Relaxed surfaces of SiCd2S4 (I-4)

Miller indices refer to the conventional cell with roughly a = 5.5 Å, c = 11.1 Å. A slab's termination, or an adsorbate's site, needn't be the most stable one. Unless it was free, the lattice is the bulk crystal's, which may come from another functional.

A (001) slab with H added as an adsorbate (8 Cd, 1 H, 16 S and 4 Si atoms, net moment 1 μB), relaxed in r2SCAN with the first 15 atoms held:
29
Lattice="7.7005 0 0 0 7.7005 0 0 0 25.3546" pbc="T T F"
Cd 5.775 5.775 7.087
S 3.855 1.553 7.254
S 7.695 2.297 7.254
S 0.369 5.59 7.453
S 3.481 5.96 7.453
Si 3.795 0.072 8.695
Cd 0.097 0.277 8.696
Cd 3.753 3.573 8.696
Si 0.056 3.779 8.695
S 6.012 4.019 9.95
S 5.539 7.532 9.95
S 2.204 0.218 10.113
S 1.646 3.632 10.113
Cd 5.775 1.925 11.427
Cd 1.925 5.775 11.427
S 0.23 1.772 12.737
S 3.621 2.077 12.739
S 4.041 5.414 12.881
S 7.505 6.135 12.876
Si 0.02 0.169 14.124
Si 3.822 3.679 14.131
Cd 7.676 3.928 14.153
Cd 3.878 7.623 14.152
S 6.041 0.482 15.435
S 5.51 3.373 15.435
S 2.179 3.921 15.468
S 1.666 7.617 15.462
Cd 1.864 1.911 17.05
H 1.811 1.975 18.726

A (001) slab with H added as an adsorbate (8 Cd, 1 H, 16 S and 4 Si atoms, net moment 1 μB), relaxed in r2SCAN with the first 15 atoms held:
29
Lattice="7.7005 0 0 0 7.7005 0 0 0 25.3546" pbc="T T F"
Cd 5.775 5.775 7.087
S 3.855 1.553 7.254
S 7.695 2.297 7.254
S 0.369 5.59 7.453
S 3.481 5.96 7.453
Si 3.795 0.072 8.695
Cd 0.097 0.277 8.696
Cd 3.753 3.573 8.696
Si 0.056 3.779 8.695
S 6.012 4.019 9.95
S 5.539 7.532 9.95
S 2.204 0.218 10.113
S 1.646 3.632 10.113
Cd 5.775 1.925 11.427
Cd 1.925 5.775 11.427
S 7.5 6.011 12.807
S 0.145 1.626 12.865
S 3.705 2.129 12.893
S 4.015 5.497 12.859
Cd 0.088 3.854 14.099
Si 3.78 3.829 14.152
Si 7.642 7.642 14.204
Cd 3.905 7.665 14.286
S 5.544 3.795 15.507
S 2.187 3.946 15.544
S 1.658 7.466 15.48
S 6.057 7.685 15.585
H 5.563 5.146 15.69
Cd 1.228 1.841 16.929

A (001) slab with H added as an adsorbate (8 Cd, 1 H, 16 S and 4 Si atoms, net moment 1 μB), relaxed in r2SCAN with the first 15 atoms held:
29
Lattice="7.7005 0 0 0 7.7005 0 0 0 25.3546" pbc="T T F"
Cd 5.775 5.775 7.087
S 3.855 1.553 7.254
S 7.695 2.297 7.254
S 0.369 5.59 7.453
S 3.481 5.96 7.453
Si 3.795 0.072 8.695
Cd 0.097 0.277 8.696
Cd 3.753 3.573 8.696
Si 0.056 3.779 8.695
S 6.012 4.019 9.95
S 5.539 7.532 9.95
S 2.204 0.218 10.113
S 1.646 3.632 10.113
Cd 5.775 1.925 11.427
Cd 1.925 5.775 11.427
H 6.544 6.065 12.388
S 0.148 1.588 12.848
S 3.667 2.197 12.806
S 4.016 5.562 12.819
S 7.677 5.897 13.113
Cd 3.884 0.024 14.245
Si 3.795 3.873 14.151
Si 7.655 0.109 14.394
Cd 7.47 3.494 14.509
S 2.07 4.047 15.412
S 6.005 0.064 15.616
S 5.29 3.816 15.625
S 1.693 7.669 15.571
Cd 3.062 2.106 16.865

A (001) slab (8 Cd, 16 S and 4 Si atoms), relaxed in r2SCAN with the first 15 atoms held:
28
Lattice="7.7005 0 0 0 7.7005 0 0 0 25.3546" pbc="T T F"
Cd 5.775 5.775 7.087
S 3.855 1.553 7.254
S 7.695 2.297 7.254
S 0.369 5.59 7.453
S 3.481 5.96 7.453
Si 3.795 0.072 8.695
Cd 0.097 0.277 8.696
Cd 3.753 3.573 8.696
Si 0.056 3.779 8.695
S 6.012 4.019 9.95
S 5.539 7.532 9.95
S 2.204 0.218 10.113
S 1.646 3.632 10.113
Cd 5.775 1.925 11.427
Cd 1.925 5.775 11.427
S 4.069 5.495 12.738
S 7.487 6.053 12.747
S 0.17 1.688 12.902
S 3.683 2.161 12.905
Si 3.923 3.906 14.157
Cd 7.427 3.943 14.163
Cd 4.132 7.6 14.159
Si 7.635 7.648 14.161
S 2.114 4.223 15.399
S 1.745 7.337 15.404
S 6.15 0.002 15.601
S 5.404 3.843 15.6
Cd 1.942 1.929 15.765
